Relaxed structures from a DFT study of these cases:
- a Si dangling bond (backed by three Si, a centre of the Pb family) with added OH near the interface of SiO2 on Si(001) (model 3)
- a Si dangling bond (backed by three Si, a centre of the Pb family) near the interface of SiO2 on Si(001) (model 3)

They can include metastable forms and reference structures, such as a clean host or a free molecule. Learned potentials proposed many of the starting structures, and made any amorphous part.

A periodic cell (H6O70Si133), relaxed in r2SCAN:
209
Lattice="10.8886 0 0 0 10.8886 0 0.5359 0.1607 30.0152" pbc="T T T"
O 2.816 8.192 0.147
O 8.322 2.706 0.239
Si 4.406 4.105 0.629
Si 1.662 7.1 0.6
Si 3.935 9.315 0.621
Si 1.291 1.286 0.711
Si 9.145 9.099 0.739
Si 7.253 1.563 0.767
Si 9.438 3.775 0.825
Si 7.457 7.378 0.76
Si 2.824 5.41 1.841
Si 5.582 8.209 1.935
Si 2.835 0.035 1.965
Si 8.328 5.52 1.961
Si 0.096 8.207 1.963
Si 5.681 2.77 2.053
Si 8.305 10.844 2.09
Si 0.048 2.618 2.17
Si 4.232 1.386 3.325
Si 1.493 4.087 3.315
Si 4.226 6.762 3.255
Si 1.46 9.568 3.341
Si 6.988 4.165 3.393
Si 9.719 6.791 3.371
Si 6.845 9.566 3.402
Si 9.634 1.266 3.513
Si 2.857 8.153 4.628
Si 2.86 2.739 4.688
Si 0.167 5.434 4.731
Si 5.562 5.47 4.717
Si 8.283 8.168 4.685
Si 5.537 0.041 4.76
Si 8.296 2.738 4.753
Si 0.149 10.848 4.812
Si 1.507 1.377 6.087
Si 6.919 1.393 6.105
Si 4.213 4.096 6.071
Si 9.685 4.077 6.093
Si 1.524 6.816 6.06
Si 6.934 6.824 6.077
Si 4.179 9.517 6.056
Si 9.633 9.496 6.105
Si 5.565 2.748 7.45
Si 8.301 5.442 7.423
Si 2.865 5.459 7.442
Si 0.134 8.146 7.43
Si 5.562 8.186 7.432
Si 2.844 10.884 7.434
Si 8.288 10.899 7.447
Si 0.141 2.718 7.46
Si 4.204 1.371 8.779
Si 9.653 1.362 8.825
Si 1.507 4.083 8.801
Si 6.946 4.095 8.805
Si 4.222 6.82 8.817
Si 9.67 6.785 8.788
Si 1.475 9.527 8.793
Si 6.912 9.55 8.804
Si 8.29 8.153 10.112
Si 2.87 2.724 10.159
Si 8.287 2.732 10.188
Si 11.027 5.427 10.153
Si 5.596 5.453 10.168
Si 2.842 8.188 10.167
Si 5.549 10.931 10.154
Si 11.018 10.878 10.17
Si 1.516 1.354 11.513
Si 6.878 1.397 11.549
Si 4.243 4.08 11.525
Si 9.673 4.09 11.539
Si 1.502 6.779 11.51
Si 6.963 6.815 11.524
Si 9.625 9.498 11.483
Si 4.189 9.589 11.521
Si 10.962 8.098 12.824
Si 5.582 8.223 12.808
Si 8.223 10.842 12.808
Si 11.057 2.712 12.854
Si 2.91 5.45 12.872
Si 8.319 5.454 12.914
Si 2.849 10.928 12.948
Si 5.551 2.768 12.985
Si 9.604 1.317 14.072
Si 1.433 9.44 14.133
Si 1.56 4.066 14.211
Si 4.287 6.879 14.187
Si 6.886 9.526 14.25
Si 6.956 4.158 14.331
Si 9.662 6.801 14.316
Si 4.193 1.406 14.396
Si 10.877 10.748 15.397
Si 8.35 2.668 15.52
Si 2.826 8.156 15.504
Si 11.101 5.404 15.572
Si 5.763 5.754 15.648
Si 8.259 8.191 15.634
Si 5.572 10.882 15.685
Si 3.029 2.991 15.755
O 1.055 0.863 16.166
Si 10.062 3.682 16.746
Si 7.249 1.143 16.928
Si 4.214 4.633 16.869
Si 1.789 6.564 16.885
Si 4.005 9.582 16.913
Si 9.39 9.752 16.907
Si 0.762 2.064 17.24
O 2.278 2.66 17.236
Si 6.924 7.119 17.246
H 2.284 10.947 17.285
O 3.012 5.614 17.428
O 8.339 10.907 17.436
O 2.982 10.517 17.801
O 5.007 4.006 18.144
H 9.684 4.055 18.121
O 6.743 1.992 18.228
O 1.065 7.209 18.192
O 9.98 8.993 18.236
Si 5.397 8.511 18.399
O 11.136 1.28 18.555
Si 6.3 3.4 18.891
O 7.547 4.448 18.915
O 9.557 6.433 18.956
Si 10.614 7.675 18.952
Si 7.981 6.014 19.13
O 5.983 9.809 19.247
O 4.809 7.481 19.547
Si 10.887 1.246 20.148
O 5.829 3.122 20.395
O 11.042 8.117 20.447
O 9.299 1.175 20.514
O 0.642 2.601 20.713
O 7.702 6.321 20.716
Si 5.638 10.393 20.727
O 0.675 10.774 20.726
O 4.659 0.784 20.773
O 3.242 2.95 21.03
Si 4.568 7.652 21.147
Si 4.707 2.333 21.243
O 1.578 4.956 21.418
Si 10.928 9.434 21.382
O 7.023 10.872 21.386
O 3.039 7.245 21.475
O 4.906 9.191 21.542
Si 8.581 0.234 21.634
Si 1.771 3.337 21.591
O 9.345 9.695 21.639
O 5.519 6.68 22.013
Si 7.016 6.103 22.175
Si 2.328 6.067 22.323
O 6.992 4.543 22.634
O 5.209 2.515 22.776
O 0.788 9.172 22.781
O 8.748 0.941 23.07
O 1.52 2.823 23.099
O 3.471 5.239 23.118
O 7.744 6.952 23.35
O 1.351 6.702 23.436
Si 6.208 3.492 23.601
H 1.986 3.23 23.836
Si 0.677 8.073 23.956
O 10.034 7.754 24.278
Si 8.089 1.197 24.513
O 7.213 2.557 24.452
O 5.348 4.362 24.664
Si 3.924 5.113 24.653
Si 8.595 7.211 24.7
O 7.178 10.796 24.929
O 2.755 4.195 25.316
O 4.04 6.566 25.336
O 1.381 8.634 25.28
O 9.315 1.422 25.544
O 8.734 5.805 25.512
O 7.949 8.351 25.665
O 5.433 8.821 25.728
Si 6.881 9.543 25.924
H 2.854 10.603 25.88
O 0.76 2.682 26.164
Si 4.539 7.653 26.43
Si 2.158 9.442 26.442
Si 2.039 3.557 26.617
Si 10.158 2.23 26.653
O 9.359 3.606 26.991
Si 8.974 5.185 26.988
O 3.247 8.393 27.07
O 3.123 2.604 27.34
O 5.296 4.142 27.418
O 6.935 10.163 27.428
O 5.398 6.825 27.538
O 1.639 4.776 27.589
O 1.1 9.964 27.555
O 5.385 1.436 27.73
O 10.189 6.027 27.689
O 7.606 5.362 27.825
O 10.358 1.194 27.891
Si 4.577 2.806 28.011
Si 6.024 5.436 28.098
Si 6.157 0.219 28.487
Si 0.582 5.524 28.553
Si 11.028 10.766 28.578
O 9.919 9.739 29.177
O 1.378 6.725 29.287
H 7.706 7.3 29.342
O 5.095 10.186 29.295
O 7.215 0.917 29.483
O 4.426 3.097 29.6
O 10.914 4.443 29.609
H 2.346 2.386 29.73
O 5.77 5.347 29.705
O 0.96 0.33 29.892

A periodic cell (H6O70Si133, charge +1, net moment 1 μB), relaxed in r2SCAN:
209
Lattice="10.8886 0 0 0 10.8886 0 0.5359 0.1607 30.0152" pbc="T T T"
O 2.806 8.207 0.133
O 8.317 2.716 0.231
Si 4.381 4.12 0.623
Si 1.649 7.116 0.586
Si 3.93 9.327 0.602
Si 1.277 1.304 0.702
Si 9.133 9.108 0.738
Si 7.245 1.573 0.754
Si 9.425 3.79 0.819
Si 7.442 7.393 0.761
Si 2.806 5.428 1.839
Si 2.828 0.052 1.946
Si 5.568 8.227 1.934
Si 5.669 2.784 2.037
Si 8.315 5.534 1.957
Si 0.086 8.22 1.958
Si 8.295 10.86 2.087
Si 0.038 2.638 2.165
Si 4.221 1.403 3.313
Si 1.478 4.107 3.316
Si 4.211 6.781 3.253
Si 1.452 9.587 3.329
Si 6.973 4.179 3.385
Si 9.707 6.807 3.367
Si 6.832 9.585 3.4
Si 9.625 1.286 3.509
Si 2.844 8.176 4.627
Si 2.851 2.757 4.681
Si 8.284 2.759 4.75
Si 0.153 5.454 4.732
Si 5.551 5.488 4.711
Si 8.273 8.187 4.681
Si 5.524 0.063 4.756
Si 0.143 10.865 4.804
Si 1.502 1.393 6.083
Si 6.906 1.416 6.103
Si 4.201 4.116 6.066
Si 9.669 4.099 6.093
Si 1.51 6.84 6.059
Si 6.922 6.843 6.073
Si 4.165 9.542 6.056
Si 9.624 9.518 6.1
Si 11.02 2.734 7.449
Si 2.853 5.48 7.436
Si 8.289 5.468 7.427
Si 5.55 8.208 7.425
Si 11.01 8.171 7.432
Si 2.839 10.911 7.445
Si 8.278 10.921 7.442
Si 5.555 2.774 7.451
Si 4.202 1.404 8.795
Si 9.643 1.386 8.818
Si 1.494 4.099 8.789
Si 6.931 4.121 8.812
Si 4.21 6.845 8.811
Si 9.656 6.815 8.794
Si 1.461 9.551 8.798
Si 6.899 9.573 8.798
Si 11.015 5.438 10.139
Si 8.269 8.185 10.119
Si 5.556 0.07 10.164
Si 2.858 2.762 10.168
Si 8.283 2.757 10.184
Si 5.58 5.486 10.173
Si 2.83 8.206 10.166
Si 11.003 10.907 10.174
Si 1.499 1.39 11.514
Si 4.226 4.128 11.543
Si 9.66 4.119 11.539
Si 1.494 6.775 11.496
Si 6.944 6.845 11.535
Si 9.606 9.529 11.492
Si 4.177 9.618 11.511
Si 6.903 1.417 11.562
Si 10.927 8.074 12.779
Si 5.564 8.266 12.815
Si 11.049 2.757 12.863
Si 2.89 5.49 12.92
Si 8.302 5.478 12.92
Si 2.825 10.944 12.934
Si 8.261 10.896 12.87
Si 5.558 2.8 12.96
Si 1.372 9.434 14.059
Si 9.657 1.387 14.158
Si 4.262 6.964 14.228
Si 4.18 1.454 14.346
Si 1.515 4.099 14.258
Si 6.937 4.183 14.332
Si 9.637 6.829 14.324
Si 6.875 9.559 14.26
Si 10.901 10.726 15.414
Si 2.736 8.241 15.543
Si 8.344 2.726 15.565
Si 11.068 5.453 15.623
Si 5.738 5.787 15.637
Si 3.028 3.011 15.727
Si 8.239 8.223 15.651
Si 5.566 10.97 15.671
O 1.349 0.465 16.179
Si 10.028 3.746 16.762
Si 7.264 1.173 16.944
Si 4.199 4.66 16.857
Si 1.77 6.594 16.927
Si 4.022 9.659 16.881
Si 9.386 9.767 16.928
O 2.44 2.482 17.241
Si 6.898 7.125 17.245
O 2.995 5.63 17.441
O 8.34 10.928 17.454
Si 1.767 1.077 17.57
O 3.043 10.869 18.022
O 5.014 4.018 18.117
H 10.054 3.72 18.242
O 1.079 7.242 18.25
O 6.717 1.983 18.252
O 9.991 9.017 18.262
Si 5.374 8.521 18.387
O 0.576 1.054 18.623
H 3.546 0.22 18.829
Si 6.309 3.423 18.868
O 7.583 4.441 18.856
O 9.552 6.443 18.939
Si 10.604 7.688 18.984
Si 7.981 6.011 19.126
O 5.987 9.818 19.212
O 4.729 7.536 19.53
Si 10.996 1.164 20.187
O 9.388 1.096 20.424
O 5.835 3.166 20.376
O 11.019 8.108 20.488
O 4.671 0.795 20.62
O 0.671 2.573 20.69
O 7.701 6.281 20.713
Si 5.679 10.404 20.698
O 0.749 10.729 20.876
O 3.245 2.914 20.962
Si 4.548 7.682 21.145
Si 4.722 2.339 21.196
O 7.054 10.922 21.324
O 1.616 4.952 21.387
O 3.027 7.279 21.505
O 4.921 9.227 21.521
Si 10.93 9.388 21.476
Si 8.621 0.247 21.599
Si 1.793 3.336 21.568
O 9.348 9.692 21.68
O 5.515 6.697 21.962
Si 6.993 6.084 22.171
Si 2.348 6.055 22.326
O 6.936 4.525 22.619
O 5.215 2.452 22.73
O 0.772 9.097 22.869
O 8.768 1.006 23.003
O 1.564 2.812 23.07
O 3.509 5.225 23.089
O 7.697 6.926 23.357
O 1.366 6.631 23.46
Si 6.186 3.45 23.587
H 1.963 3.253 23.828
Si 0.656 7.969 24.021
O 10.012 7.618 24.265
O 7.205 2.528 24.425
Si 8.117 1.192 24.473
Si 3.922 5.098 24.643
O 5.308 4.281 24.658
Si 8.554 7.157 24.715
O 7.234 10.764 24.862
O 2.715 4.225 25.291
O 4.084 6.556 25.304
O 1.315 8.504 25.372
O 9.344 1.423 25.492
O 8.645 5.754 25.528
O 7.962 8.338 25.66
O 5.452 8.823 25.687
H 2.784 10.526 25.791
Si 6.9 9.544 25.894
O 0.756 2.694 26.152
Si 4.573 7.649 26.403
Si 2.141 9.385 26.452
Si 10.162 2.216 26.635
Si 2.034 3.57 26.608
O 9.341 3.573 26.99
Si 8.957 5.152 27.003
O 3.281 8.377 27.054
O 3.134 2.618 27.301
O 5.3 4.157 27.412
O 6.936 10.195 27.383
O 5.447 6.832 27.504
O 1.648 4.779 27.596
O 10.192 6.008 27.645
O 1.132 9.942 27.589
O 5.382 1.449 27.727
O 10.361 1.161 27.852
O 7.62 5.331 27.886
Si 4.575 2.821 28.001
Si 6.031 5.441 28.106
Si 6.16 0.228 28.469
Si 0.577 5.532 28.541
Si 11.029 10.753 28.578
O 9.914 9.732 29.173
O 1.362 6.743 29.271
H 7.687 7.322 29.342
O 5.107 10.18 29.273
O 7.22 0.918 29.468
O 4.403 3.116 29.586
O 10.896 4.463 29.601
H 2.321 2.396 29.706
O 5.733 5.375 29.704
O 0.932 0.346 29.899

A periodic cell (H6O70Si133), relaxed in r2SCAN:
209
Lattice="10.8886 0 0 0 10.8886 0 0.5359 0.1607 30.0152" pbc="T T T"
O 8.336 2.7 0.248
O 2.83 8.188 0.155
Si 4.414 4.101 0.634
Si 1.676 7.095 0.61
Si 3.95 9.31 0.629
Si 1.303 1.279 0.717
Si 7.265 1.556 0.774
Si 9.449 3.769 0.837
Si 7.468 7.373 0.774
Si 9.158 9.093 0.751
Si 2.836 5.405 1.853
Si 5.594 8.206 1.949
Si 2.848 0.031 1.973
Si 8.34 5.514 1.974
Si 0.109 8.202 1.975
Si 5.691 2.766 2.057
Si 8.316 10.84 2.101
Si 0.06 2.611 2.179
Si 4.244 1.383 3.334
Si 1.504 4.083 3.326
Si 4.237 6.759 3.268
Si 6.997 4.16 3.403
Si 9.731 6.786 3.384
Si 1.473 9.565 3.352
Si 6.857 9.563 3.416
Si 9.645 1.263 3.524
Si 2.869 8.151 4.643
Si 2.872 2.736 4.699
Si 0.179 5.43 4.744
Si 5.574 5.466 4.729
Si 8.296 8.165 4.698
Si 5.548 0.039 4.772
Si 8.307 2.736 4.766
Si 0.161 10.845 4.822
Si 1.518 1.375 6.099
Si 6.93 1.392 6.119
Si 4.224 4.094 6.084
Si 9.696 4.074 6.107
Si 1.535 6.814 6.074
Si 6.945 6.822 6.09
Si 4.19 9.517 6.071
Si 9.646 9.494 6.119
Si 8.313 5.442 7.438
Si 0.146 8.144 7.446
Si 5.575 8.184 7.445
Si 2.853 10.885 7.449
Si 0.155 2.716 7.474
Si 5.577 2.748 7.465
Si 2.878 5.457 7.457
Si 8.301 10.898 7.461
Si 4.211 1.376 8.795
Si 9.666 1.361 8.839
Si 1.52 4.083 8.817
Si 6.957 4.095 8.822
Si 4.235 6.82 8.833
Si 9.681 6.785 8.805
Si 1.486 9.525 8.81
Si 6.924 9.55 8.818
Si 8.301 8.154 10.13
Si 2.884 2.731 10.184
Si 8.302 2.733 10.202
Si 11.04 5.426 10.169
Si 5.609 5.455 10.187
Si 2.855 8.186 10.184
Si 5.556 10.932 10.163
Si 11.031 10.879 10.188
Si 1.528 1.356 11.532
Si 1.516 6.776 11.528
Si 6.975 6.815 11.545
Si 9.636 9.498 11.503
Si 4.202 9.59 11.536
Si 6.883 1.4 11.552
Si 4.257 4.093 11.556
Si 9.69 4.089 11.557
Si 10.978 8.095 12.841
Si 5.592 8.224 12.829
Si 8.216 10.844 12.813
Si 11.067 2.709 12.877
Si 2.92 5.46 12.912
Si 8.336 5.455 12.932
Si 5.573 2.772 13.002
Si 2.864 10.929 12.964
Si 9.593 1.314 14.073
Si 1.444 9.444 14.147
Si 1.575 4.058 14.242
Si 4.294 6.906 14.23
Si 9.683 6.797 14.336
Si 6.9 9.524 14.269
Si 4.215 1.409 14.405
Si 6.982 4.159 14.354
Si 10.89 10.766 15.39
Si 8.392 2.682 15.551
Si 11.117 5.399 15.603
Si 2.826 8.195 15.554
Si 8.294 8.203 15.649
Si 5.782 5.759 15.662
Si 5.593 10.893 15.7
Si 3.056 2.976 15.776
O 1.045 0.959 16.044
Si 10.12 3.666 16.801
Si 7.281 1.149 16.937
Si 4.232 4.633 16.878
Si 1.806 6.568 16.908
Si 9.429 9.767 16.926
Si 4.022 9.621 16.954
Si 0.826 2.022 17.242
O 2.344 2.619 17.272
Si 6.961 7.112 17.253
O 3.033 5.616 17.441
O 8.364 10.909 17.456
O 2.978 10.568 17.825
O 6.752 1.984 18.242
O 5.026 4.006 18.156
H 9.717 4.051 18.165
O 1.088 7.2 18.225
O 10.003 8.991 18.255
Si 5.43 8.498 18.392
H 3.349 0.233 18.521
O 11.182 1.205 18.537
Si 6.322 3.4 18.895
O 7.572 4.442 18.922
O 9.578 6.433 18.984
Si 10.634 7.674 18.973
Si 8.003 6.008 19.141
O 6.02 9.799 19.246
O 4.837 7.481 19.552
Si 10.914 1.228 20.126
O 5.85 3.121 20.401
O 9.326 1.172 20.501
O 11.06 8.117 20.47
O 4.673 0.777 20.707
O 0.671 2.596 20.663
O 7.711 6.304 20.728
Si 5.672 10.388 20.72
O 0.701 10.773 20.749
O 3.258 2.929 21.015
Si 4.59 7.654 21.149
Si 4.726 2.321 21.229
O 1.607 4.955 21.39
Si 10.941 9.434 21.401
O 7.038 10.901 21.387
O 3.06 7.251 21.475
O 4.93 9.197 21.54
Si 8.603 0.246 21.63
Si 1.784 3.335 21.562
O 9.355 9.701 21.64
O 5.533 6.684 22.024
Si 7.023 6.089 22.186
Si 2.345 6.064 22.309
O 6.981 4.528 22.642
O 5.222 2.474 22.766
O 0.789 9.174 22.806
O 8.77 0.952 23.066
O 1.514 2.822 23.067
O 3.482 5.232 23.109
O 1.359 6.692 23.417
O 7.753 6.93 23.363
Si 6.206 3.464 23.601
H 1.958 3.238 23.813
Si 0.685 8.054 23.963
O 10.046 7.725 24.285
Si 8.107 1.187 24.512
O 7.215 2.537 24.454
Si 3.924 5.101 24.648
O 5.33 4.317 24.663
Si 8.605 7.19 24.713
O 7.206 10.776 24.921
O 2.739 4.204 25.309
O 4.066 6.553 25.329
O 1.392 8.596 25.293
O 9.329 1.417 25.544
O 8.739 5.785 25.526
O 7.965 8.335 25.675
O 5.45 8.812 25.725
Si 6.899 9.532 25.925
H 2.855 10.578 25.873
O 0.771 2.674 26.169
Si 4.56 7.639 26.426
Si 2.168 9.417 26.448
Si 2.05 3.553 26.618
Si 10.171 2.217 26.66
O 9.372 3.591 27.006
Si 8.99 5.171 27.003
O 3.267 8.375 27.07
O 3.146 2.603 27.324
O 5.321 4.135 27.421
O 6.948 10.161 27.426
O 5.423 6.815 27.533
O 1.656 4.762 27.605
O 1.115 9.941 27.563
O 5.397 1.428 27.739
O 10.209 6.015 27.692
O 7.628 5.351 27.848
O 10.373 1.174 27.89
Si 4.593 2.803 28.012
Si 6.043 5.429 28.106
Si 6.172 0.212 28.493
Si 0.599 5.516 28.564
Si 11.044 10.75 28.584
O 9.933 9.727 29.188
O 1.394 6.718 29.295
O 5.114 10.176 29.302
H 7.717 7.298 29.356
O 7.233 0.909 29.487
O 4.431 3.098 29.599
O 10.924 4.44 29.621
H 2.356 2.379 29.733
O 5.776 5.346 29.71
O 0.978 0.32 29.895

A periodic cell (H6O70Si133), relaxed in r2SCAN:
209
Lattice="10.8886 0 0 0 10.8886 0 0.5359 0.1607 30.0152" pbc="T T T"
O 2.82 8.189 0.142
O 8.324 2.706 0.23
Si 4.404 4.11 0.621
Si 1.665 7.099 0.596
Si 3.938 9.312 0.617
Si 1.294 1.278 0.701
Si 9.146 9.101 0.73
Si 7.253 1.565 0.758
Si 9.442 3.772 0.817
Si 7.458 7.378 0.752
Si 2.824 5.41 1.84
Si 5.584 8.207 1.93
Si 2.838 0.032 1.959
Si 5.681 2.773 2.043
Si 8.331 5.519 1.952
Si 0.097 8.209 1.956
Si 8.303 10.845 2.083
Si 0.048 2.611 2.161
Si 4.234 1.384 3.314
Si 1.491 4.082 3.308
Si 4.227 6.763 3.254
Si 1.461 9.57 3.338
Si 6.989 4.167 3.387
Si 9.719 6.79 3.363
Si 6.845 9.565 3.396
Si 9.633 1.266 3.508
Si 2.857 8.153 4.627
Si 2.859 2.733 4.677
Si 8.295 2.74 4.749
Si 0.166 5.431 4.722
Si 5.563 5.47 4.715
Si 8.283 8.166 4.677
Si 5.535 0.04 4.752
Si 0.149 10.85 4.809
Si 1.507 1.381 6.087
Si 6.916 1.392 6.097
Si 4.209 4.088 6.06
Si 9.682 4.08 6.09
Si 1.521 6.813 6.053
Si 6.935 6.826 6.075
Si 4.179 9.518 6.054
Si 9.632 9.495 6.098
Si 5.562 2.745 7.442
Si 2.859 5.447 7.429
Si 8.303 5.447 7.425
Si 11.018 8.142 7.424
Si 5.564 8.188 7.431
Si 2.841 10.883 7.433
Si 8.285 10.897 7.436
Si 0.141 2.727 7.461
Si 4.2 1.372 8.776
Si 9.65 1.36 8.809
Si 1.495 4.101 8.815
Si 6.942 4.093 8.796
Si 4.221 6.801 8.793
Si 9.669 6.793 8.797
Si 1.47 9.519 8.787
Si 6.917 9.553 8.806
Si 2.834 8.149 10.137
Si 8.293 8.161 10.127
Si 2.862 2.728 10.152
Si 8.289 2.731 10.169
Si 5.596 5.453 10.16
Si 11.022 5.454 10.186
Si 5.548 10.933 10.151
Si 11.003 10.87 10.158
Si 1.499 1.349 11.487
Si 6.891 1.404 11.537
Si 4.234 4.089 11.514
Si 9.652 4.096 11.537
Si 6.962 6.812 11.525
Si 4.191 9.529 11.463
Si 9.629 9.503 11.51
Si 1.499 6.813 11.563
Si 11.035 2.707 12.831
Si 5.58 8.212 12.81
Si 2.825 10.84 12.843
Si 8.222 10.855 12.822
Si 2.916 5.45 12.892
Si 8.302 5.458 12.932
Si 10.977 8.16 12.91
Si 5.559 2.779 12.951
Si 9.588 1.345 14.087
Si 4.217 1.262 14.184
Si 1.533 4.054 14.192
Si 4.276 6.901 14.216
Si 9.668 6.796 14.341
Si 1.433 9.541 14.252
Si 6.894 9.509 14.257
Si 6.905 4.195 14.356
Si 2.905 2.634 15.514
Si 8.323 2.72 15.506
Si 2.827 8.176 15.548
Si 10.855 10.888 15.516
Si 11.096 5.37 15.596
Si 5.556 10.882 15.649
Si 5.758 5.827 15.708
Si 8.274 8.194 15.659
O 4.102 3.385 16.301
O 2.114 1.983 16.814
Si 10.077 3.62 16.757
Si 7.2 1.201 16.885
Si 1.779 6.549 16.891
Si 4.027 9.609 16.942
Si 9.344 9.796 16.909
Si 0.502 1.687 16.994
Si 4.339 4.761 17.114
Si 6.974 7.133 17.286
O 8.27 10.947 17.424
O 2.933 5.515 17.457
H 2.833 0.547 17.595
O 3.036 10.53 17.878
O 6.641 2.108 18.129
H 9.778 3.951 18.162
O 1.07 7.259 18.171
O 9.957 9.034 18.233
Si 5.438 8.532 18.408
O 11.088 1.13 18.489
O 5.11 4.335 18.471
Si 10.626 7.728 18.944
Si 6.376 3.46 18.98
O 7.689 4.423 19.002
O 9.602 6.46 18.97
Si 8.042 6.015 19.167
O 6.009 9.828 19.265
O 4.81 7.507 19.539
Si 10.929 1.235 20.087
O 11.068 8.165 20.435
O 9.354 1.217 20.526
O 0.755 2.603 20.537
O 5.978 3.009 20.461
O 7.748 6.342 20.747
O 0.727 10.803 20.742
O 4.669 0.757 20.837
Si 5.677 10.388 20.756
O 3.338 2.987 20.962
Si 4.591 7.647 21.144
Si 4.765 2.314 21.269
O 1.628 4.957 21.348
Si 10.969 9.466 21.391
O 7.067 10.897 21.38
Si 1.837 3.336 21.48
O 3.057 7.262 21.476
Si 8.622 0.278 21.64
O 4.978 9.167 21.571
O 9.39 9.742 21.66
O 5.523 6.635 21.983
Si 7.029 6.1 22.187
Si 2.338 6.064 22.291
O 7.015 4.54 22.652
O 5.201 2.529 22.817
O 0.824 9.175 22.788
O 1.551 2.784 22.97
O 8.755 0.993 23.075
O 3.469 5.239 23.106
O 1.325 6.677 23.384
O 7.711 6.965 23.375
Si 6.215 3.507 23.625
H 1.985 3.188 23.729
Si 0.678 8.051 23.937
O 10.027 7.755 24.24
Si 8.089 1.21 24.521
O 7.208 2.568 24.488
Si 3.916 5.122 24.643
O 5.353 4.397 24.67
Si 8.598 7.221 24.703
O 7.184 10.796 24.913
O 2.753 4.189 25.295
O 4.015 6.577 25.326
O 1.379 8.566 25.282
O 8.749 5.815 25.513
O 9.31 1.417 25.561
O 7.97 8.364 25.675
O 5.447 8.813 25.709
H 2.813 10.584 25.816
Si 6.888 9.547 25.914
O 0.758 2.68 26.142
Si 4.54 7.657 26.415
Si 2.145 9.425 26.417
Si 2.035 3.559 26.596
Si 10.163 2.233 26.654
O 9.37 3.613 26.992
Si 8.978 5.19 26.99
O 3.26 8.415 27.062
O 3.115 2.61 27.332
O 5.292 4.14 27.411
O 6.929 10.173 27.416
O 5.395 6.823 27.52
O 1.09 9.957 27.529
O 1.627 4.781 27.564
O 5.372 1.435 27.729
O 10.183 6.034 27.702
O 7.603 5.36 27.815
O 10.376 1.204 27.896
Si 4.568 2.809 28.006
Si 6.02 5.436 28.087
Si 6.153 0.223 28.481
Si 0.585 5.523 28.547
Si 11.035 10.762 28.566
O 9.921 9.742 29.169
O 1.388 6.718 29.281
H 7.705 7.302 29.335
O 5.1 10.184 29.292
O 7.214 0.923 29.473
O 4.418 3.103 29.594
O 10.925 4.437 29.604
H 2.343 2.383 29.721
O 5.765 5.352 29.694
O 0.981 0.31 29.878
